Relaxed structures: Pm-3m RbMnF3(111) on I41/amd LuVO4(110)

2 cells of RbMnF3(111) on 2 of LuVO4(110), with [1-10] along [001]; the film is strained by +4.3% and −4.5% in the plane and +0.4% along its normal. The learned potential PET-MAD placed the film on the substrate, for up to three pairs of terminations. DFT then relaxed up to 6 Å on each side of the interface, with the rest of the substrate held and the rest of the film rigid, and the same atoms of each slab alone.

The interface (48 F, 16 Lu, 16 Mn, 64 O, 16 Rb and 16 V atoms), relaxed in r2SCAN+rVV10:
176
Lattice="3.3047 5.2397 0 -8.3078 5.2397 0 0 0 51.84" pbc="T T F"
O -1.312 1.158 6.668
O -1.18 4.079 6.664
O -3.814 6.398 6.668
O -3.682 9.319 6.664
V -1.25 2.621 7.521
V -3.752 7.861 7.521
Lu -5.406 5.241 7.778
Lu 0.4 5.241 7.778
O -2.674 2.278 8.485
O 0.166 2.966 8.495
O -5.176 7.518 8.485
O -2.335 8.206 8.495
O -3.885 4.825 9.245
O 1.921 4.825 9.245
O -6.927 5.659 9.239
O -1.12 5.659 9.239
Lu -4.154 2.621 10.093
Lu 1.653 2.621 10.093
V -8.306 5.239 10.15
V -2.5 5.239 10.15
O -0.198 1.403 11.073
O -2.297 3.83 11.065
O -2.699 6.643 11.073
O -4.799 9.069 11.065
O -5.201 3.83 11.691
O 0.605 3.83 11.691
O -5.606 6.646 11.686
O 0.2 6.646 11.686
Lu -1.251 2.62 12.62
V -5.405 5.24 12.62
V 0.402 5.24 12.62
Lu -3.752 7.86 12.62
O -6.772 4.808 13.546
O -0.966 4.808 13.546
O -4.037 5.672 13.546
O 1.769 5.672 13.546
O 0.285 2.188 14.15
O -2.786 3.052 14.15
O -2.217 7.427 14.15
O -5.288 8.292 14.15
Lu 0 0 15.076
V -4.154 2.62 15.076
V 1.652 2.62 15.076
Lu -2.502 5.24 15.076
O -4.353 4.04 16.002
O 1.453 4.04 16.002
O -6.456 6.439 16.002
O -0.65 6.439 16.002
O -1.052 1.2 16.605
O -1.45 4.04 16.605
O -3.553 6.439 16.605
O -3.951 9.28 16.605
V -1.251 2.62 17.531
Lu -5.405 5.24 17.531
Lu 0.402 5.24 17.531
V -3.752 7.86 17.531
O -2.618 2.188 18.457
O 0.117 3.052 18.457
O -5.12 7.427 18.457
O -2.385 8.292 18.457
O -3.869 4.808 19.061
O 1.937 4.808 19.061
O -6.94 5.672 19.061
O -1.134 5.672 19.061
V 0 0 19.987
Lu -4.154 2.62 19.987
Lu 1.652 2.62 19.987
V -2.502 5.24 19.987
O -0.19 1.419 20.912
O -2.31 3.822 20.913
O -2.691 6.658 20.912
O -4.812 9.062 20.913
O -5.218 3.831 21.511
O 0.588 3.831 21.511
O -5.603 6.658 21.5
O 0.203 6.658 21.5
V -5.419 5.249 22.423
V 0.388 5.249 22.423
Lu -1.232 2.63 22.454
Lu -3.734 7.869 22.454
O -6.793 4.834 23.331
O -0.986 4.834 23.331
O -4.037 5.697 23.338
O 1.77 5.698 23.338
O 0.293 2.261 24.021
O -2.746 3.026 23.99
O -2.209 7.501 24.021
O -5.247 8.265 23.99
Lu -2.584 5.28 24.812
Lu 3.222 5.28 24.812
V -6.599 7.806 24.959
V -0.792 7.805 24.959
O -6.519 6.281 25.797
O -0.713 6.281 25.797
O -4.066 3.914 25.96
O 1.74 3.914 25.96
F -1.019 1.185 26.299
F -3.521 6.425 26.299
Mn -5.277 6.42 27.417
Mn 0.53 6.421 27.417
F -5.531 4.775 28.573
Rb -2.624 4.789 28.628
F 0.277 4.775 28.574
F -6.741 7.291 28.576
F -0.937 7.289 28.577
Rb -5.127 10.026 28.629
F -1.514 2.193 28.708
F -4.014 7.431 28.709
Mn 0.156 3.001 29.712
Mn -2.345 8.241 29.713
F -4.13 3.9 30.948
F 1.676 3.9 30.95
F -0.004 1.28 30.977
F -1.199 3.93 30.992
Rb -5.418 6.517 31.02
F -2.505 6.52 30.978
Rb 0.388 6.517 31.02
F -3.701 9.169 30.992
Mn -2.635 4.776 32.186
Mn -5.137 10.015 32.186
F -2.784 3.041 33.411
Rb 0.119 3.041 33.411
F -6.938 5.661 33.411
F -4.035 5.661 33.411
F -1.132 5.661 33.411
F 1.772 5.661 33.411
F -5.286 8.28 33.411
Rb -2.382 8.28 33.411
Mn -5.419 6.534 34.629
Mn 0.387 6.534 34.629
F -1.399 2.167 35.847
F -5.553 4.787 35.847
Rb -2.65 4.787 35.847
F 0.253 4.787 35.847
F -6.804 7.407 35.847
F -3.901 7.407 35.847
F -0.998 7.407 35.847
Rb -5.152 10.027 35.847
Mn 0.119 3.041 37.065
Mn -2.382 8.28 37.065
F -0.015 1.294 38.282
F -4.169 3.914 38.282
F -1.266 3.914 38.282
F 1.638 3.914 38.282
Rb -5.419 6.534 38.282
F -2.516 6.534 38.282
Rb 0.387 6.534 38.282
F -3.767 9.154 38.282
Mn -2.65 4.787 39.5
Mn -5.152 10.027 39.5
Rb 0.109 3.045 40.592
F -2.785 3.053 40.611
F -6.948 5.653 40.612
F -1.142 5.653 40.613
F -5.286 8.293 40.611
Rb -2.393 8.284 40.592
F -4.031 5.654 40.675
F 1.775 5.655 40.675
Mn -5.419 6.532 41.759
Mn 0.388 6.533 41.759
F -6.76 7.375 42.874
F -0.954 7.374 42.874
F -1.445 2.26 42.976
F -5.662 4.782 42.978
F 0.145 4.783 42.978
F -3.946 7.499 42.976
Rb -2.709 4.824 43.086
Rb -5.212 10.061 43.086
Mn 0.195 2.99 44.04
Mn -2.305 8.232 44.04
F -0.108 1.506 45.207
F -4.393 3.901 45.206
F 1.41 3.899 45.207
F -2.609 6.75 45.209
Rb -5.412 6.527 45.386
Rb 0.395 6.526 45.385

The strained slab of Pm-3m RbMnF3(111) alone (48 F, 16 Mn and 16 Rb atoms), relaxed in r2SCAN+rVV10:
80
Lattice="3.3047 5.2397 0 -8.3078 5.2397 0 0 0 32" pbc="T T F"
F -4.073 5.704 6.404
F 1.734 5.704 6.404
Mn -5.314 6.486 7.524
Mn 0.492 6.486 7.524
F -6.785 7.413 8.424
F -0.979 7.413 8.424
Rb -2.638 4.798 8.563
Rb -5.139 10.038 8.563
F -1.467 2.211 8.752
F -5.604 4.856 8.751
F 0.202 4.856 8.751
F -3.969 7.45 8.752
Mn 0.174 3.024 9.781
Mn -2.327 8.264 9.781
F 0.069 1.264 10.995
F -4.09 3.877 10.994
F 1.717 3.877 10.994
F -2.433 6.504 10.995
F -1.172 3.874 11.089
Rb -5.374 6.523 11.106
Rb 0.432 6.523 11.106
F -3.674 9.114 11.089
Mn -2.597 4.771 12.235
Mn -5.098 10.011 12.235
F -2.739 3.029 13.466
Rb 0.165 3.029 13.466
F -6.892 5.649 13.466
F -3.989 5.649 13.466
F -1.086 5.649 13.466
F 1.817 5.649 13.466
F -5.24 8.269 13.466
Rb -2.337 8.269 13.466
Mn -5.374 6.522 14.684
Mn 0.432 6.522 14.684
F -1.354 2.156 15.902
F -5.508 4.776 15.902
Rb -2.605 4.776 15.902
F 0.298 4.776 15.902
F -6.759 7.396 15.902
F -3.855 7.396 15.902
F -0.952 7.395 15.902
Rb -5.106 10.015 15.902
Mn 0.165 3.029 17.12
Mn -2.337 8.269 17.12
F 0.031 1.282 18.337
F -4.123 3.902 18.337
F -1.22 3.902 18.337
F 1.683 3.902 18.337
Rb -5.374 6.522 18.337
F -2.471 6.522 18.337
Rb 0.432 6.522 18.337
F -3.722 9.142 18.337
Mn -2.605 4.776 19.555
Mn -5.106 10.015 19.555
Rb 0.155 3.034 20.647
Rb -2.348 8.272 20.647
F -2.739 3.042 20.666
F -6.903 5.641 20.667
F -3.986 5.643 20.73
F -1.097 5.641 20.668
F 1.82 5.643 20.73
F -5.241 8.281 20.666
Mn -5.373 6.521 21.814
Mn 0.433 6.521 21.814
F -6.715 7.363 22.929
F -0.909 7.362 22.929
F -1.399 2.248 23.031
F -5.617 4.77 23.034
F 0.19 4.771 23.033
F -3.901 7.487 23.031
Rb -2.663 4.812 23.141
Rb -5.167 10.05 23.14
Mn 0.241 2.978 24.095
Mn -2.26 8.22 24.095
F -0.062 1.494 25.262
F -4.347 3.889 25.261
F 1.455 3.887 25.262
F -2.563 6.738 25.264
Rb -5.366 6.515 25.441
Rb 0.44 6.514 25.44

The strained slab of Pm-3m RbMnF3(111) alone (48 F, 16 Mn and 16 Rb atoms), relaxed in r2SCAN+rVV10:
80
Lattice="3.3047 5.2397 0 -8.3078 5.2397 0 0 0 32" pbc="T T F"
Rb -5.069 6.427 6.362
Rb 0.737 6.427 6.362
F 0.411 1.058 6.523
F -3.672 3.795 6.524
F 2.134 3.795 6.524
F -2.09 6.297 6.523
Mn -2.292 4.674 7.635
Mn -4.793 9.913 7.635
Rb 0.584 2.859 8.721
Rb -1.918 8.099 8.721
F -2.267 2.887 8.77
F -6.473 5.42 8.768
F -0.667 5.42 8.768
F -4.768 8.127 8.77
F -3.609 5.507 8.924
F 2.197 5.507 8.924
Mn -5.031 6.397 10.039
Mn 0.776 6.397 10.039
F -6.445 7.287 11.183
F -0.639 7.287 11.183
F -1.04 2.039 11.27
F -5.186 4.669 11.269
Rb -2.266 4.652 11.261
F 0.621 4.669 11.269
F -3.542 7.279 11.27
Rb -4.768 9.892 11.261
Mn 0.481 2.917 12.438
Mn -2.021 8.156 12.438
F 0.347 1.17 13.656
F -3.807 3.79 13.656
F -0.904 3.79 13.656
F 1.999 3.79 13.656
Rb -5.058 6.41 13.656
F -2.155 6.41 13.656
Rb 0.748 6.41 13.656
F -3.406 9.03 13.656
Mn -2.289 4.663 14.874
Mn -4.79 9.903 14.874
F -2.423 2.917 16.091
Rb 0.481 2.917 16.091
F -6.577 5.537 16.091
F -3.673 5.537 16.091
F -0.77 5.537 16.091
F 2.133 5.536 16.091
F -4.924 8.156 16.091
Rb -2.021 8.156 16.091
Mn -5.058 6.41 17.309
Mn 0.748 6.41 17.309
F -1.038 2.043 18.527
F -5.192 4.663 18.527
Rb -2.289 4.663 18.527
F 0.614 4.663 18.527
F -6.443 7.283 18.527
F -3.54 7.283 18.527
F -0.636 7.283 18.527
Rb -4.79 9.903 18.527
Mn 0.481 2.917 19.745
Mn -2.021 8.156 19.745
F -0.903 3.787 20.833
Rb -5.04 6.397 20.772
Rb 0.767 6.397 20.772
F -3.404 9.027 20.833
F 0.331 1.179 20.913
F -3.822 3.799 20.916
F 1.985 3.799 20.916
F -2.171 6.419 20.913
Mn -2.279 4.655 22.032
Mn -4.78 9.895 22.032
F -2.312 2.896 23.067
F -6.513 5.44 23.068
F -0.706 5.44 23.068
F -4.813 8.136 23.067
F -3.651 5.518 23.318
F 2.155 5.519 23.317
Rb 0.536 2.878 23.403
Rb -1.966 8.117 23.402
Mn -5.116 6.444 24.078
Mn 0.69 6.444 24.078
F -6.099 7.062 25.446
F -0.294 7.06 25.446
